Relaxed crystal structures

Ti8C4N3 (C2/m), relaxed in PBEsol:
{"group": "C2/m", "cell": {"a": 8.493, "b": 8.498, "c": 6.003, "beta": 134.91}, "sites": [["Ti", "4g", 0, 0.2482, 0], ["Ti", "4h", 0, 0.2564, 0.5], ["Ti", "4i", 0.2576, 0, 0.5003], ["Ti", "4i", 0.2575, 0, 0.0117], ["C", "2a", 0, 0, 0], ["C", "2d", 0, 0.5, 0.5], ["C", "4e", 0.25, 0.25, 0], ["N", "2b", 0, 0.5, 0], ["N", "4f", 0.25, 0.25, 0.5]]}
